Relaxed structures from a DFT study of the etch step HF(g) → F (on 3 Cu) + H (on 3 Cu) (HF breaking its H-F bond) on bare Cu(111)

They can include metastable forms and reference structures, such as a clean host or a free molecule. Learned potentials proposed many of the starting structures, and made any amorphous part.

A slab (Cu64FH), relaxed in r2SCAN+rVV10 with the first 32 atoms held:
66
Lattice="10.07 0 0 -5.035 8.7209 0 0 0 22.5" pbc="T T F"
Cu 0 1.454 6
Cu 2.518 1.454 6
Cu 5.035 1.454 6
Cu 7.553 1.454 6
Cu -1.259 3.634 6
Cu 1.259 3.634 6
Cu 3.776 3.634 6
Cu 6.294 3.634 6
Cu -2.517 5.814 6
Cu 0 5.814 6
Cu 2.517 5.814 6
Cu 5.035 5.814 6
Cu -3.776 7.994 6
Cu -1.259 7.994 6
Cu 1.259 7.994 6
Cu 3.776 7.994 6
Cu 1.259 0.727 8.056
Cu 3.776 0.727 8.056
Cu 6.294 0.727 8.056
Cu 8.811 0.727 8.056
Cu 0 2.907 8.056
Cu 2.517 2.907 8.056
Cu 5.035 2.907 8.056
Cu 7.552 2.907 8.056
Cu -1.259 5.087 8.056
Cu 1.259 5.087 8.056
Cu 3.776 5.087 8.056
Cu 6.294 5.087 8.056
Cu -2.518 7.267 8.056
Cu 0 7.267 8.056
Cu 2.518 7.267 8.056
Cu 5.035 7.267 8.056
Cu 2.51 0.004 10.099
Cu 5.027 0.005 10.102
Cu 7.547 0.006 10.101
Cu 10.061 0.004 10.101
Cu 1.251 2.186 10.1
Cu 3.767 2.186 10.102
Cu 6.287 2.186 10.105
Cu 8.805 2.182 10.098
Cu -0.006 4.369 10.108
Cu 2.509 4.364 10.102
Cu 5.029 4.366 10.104
Cu 7.542 4.365 10.094
Cu -1.264 6.545 10.109
Cu 1.25 6.543 10.113
Cu 3.769 6.546 10.101
Cu 6.285 6.545 10.098
Cu -0.01 1.459 12.138
Cu 2.508 1.458 12.141
Cu 5.027 1.46 12.139
Cu 7.543 1.46 12.144
Cu -1.276 3.636 12.129
Cu 1.253 3.634 12.137
Cu 3.769 3.639 12.142
Cu 6.286 3.642 12.147
Cu -2.534 5.815 12.128
Cu 2.517 5.82 12.136
Cu 5.026 5.819 12.14
Cu -3.785 7.999 12.138
Cu -1.271 8.006 12.134
Cu 1.255 8.007 12.136
Cu 3.768 8 12.138
Cu -0.006 5.822 12.169
H -1.036 5.162 14.5
F -0.28 5.655 14.733

A slab (Cu64FH), relaxed in r2SCAN+rVV10 with the first 32 atoms held:
66
Lattice="10.07 0 0 -5.035 8.7209 0 0 0 22.5" pbc="T T F"
Cu 0 1.454 6
Cu 2.518 1.454 6
Cu 5.035 1.454 6
Cu 7.553 1.454 6
Cu -1.259 3.634 6
Cu 1.259 3.634 6
Cu 3.776 3.634 6
Cu 6.294 3.634 6
Cu -2.517 5.814 6
Cu 0 5.814 6
Cu 2.517 5.814 6
Cu 5.035 5.814 6
Cu -3.776 7.994 6
Cu -1.259 7.994 6
Cu 1.259 7.994 6
Cu 3.776 7.994 6
Cu 1.259 0.727 8.056
Cu 3.776 0.727 8.056
Cu 6.294 0.727 8.056
Cu 8.811 0.727 8.056
Cu 0 2.907 8.056
Cu 2.517 2.907 8.056
Cu 5.035 2.907 8.056
Cu 7.552 2.907 8.056
Cu -1.259 5.087 8.056
Cu 1.259 5.087 8.056
Cu 3.776 5.087 8.056
Cu 6.294 5.087 8.056
Cu -2.518 7.267 8.056
Cu 0 7.267 8.056
Cu 2.518 7.267 8.056
Cu 5.035 7.267 8.056
Cu 2.508 0.006 10.097
Cu 5.026 0.007 10.093
Cu 7.546 0.006 10.096
Cu 10.062 0.005 10.1
Cu 1.251 2.184 10.1
Cu 3.768 2.185 10.102
Cu 6.285 2.185 10.102
Cu 8.803 2.184 10.099
Cu -0.008 4.369 10.109
Cu 2.509 4.366 10.101
Cu 5.027 4.366 10.101
Cu 7.544 4.366 10.101
Cu -1.265 6.544 10.105
Cu 1.248 6.544 10.104
Cu 3.768 6.546 10.099
Cu 6.285 6.546 10.1
Cu -0.011 1.458 12.136
Cu 2.507 1.459 12.138
Cu 5.025 1.457 12.143
Cu 7.542 1.459 12.139
Cu -1.273 3.635 12.134
Cu 1.251 3.635 12.134
Cu 3.767 3.639 12.137
Cu 6.282 3.639 12.137
Cu -2.533 5.821 12.135
Cu 2.511 5.821 12.134
Cu 5.024 5.821 12.138
Cu -3.786 8.001 12.135
Cu -1.268 8.009 12.128
Cu 1.248 8.009 12.124
Cu 3.764 8.001 12.136
Cu -0.011 5.818 12.158
H 0.07 7.104 14.409
F 0.007 6.252 14.784
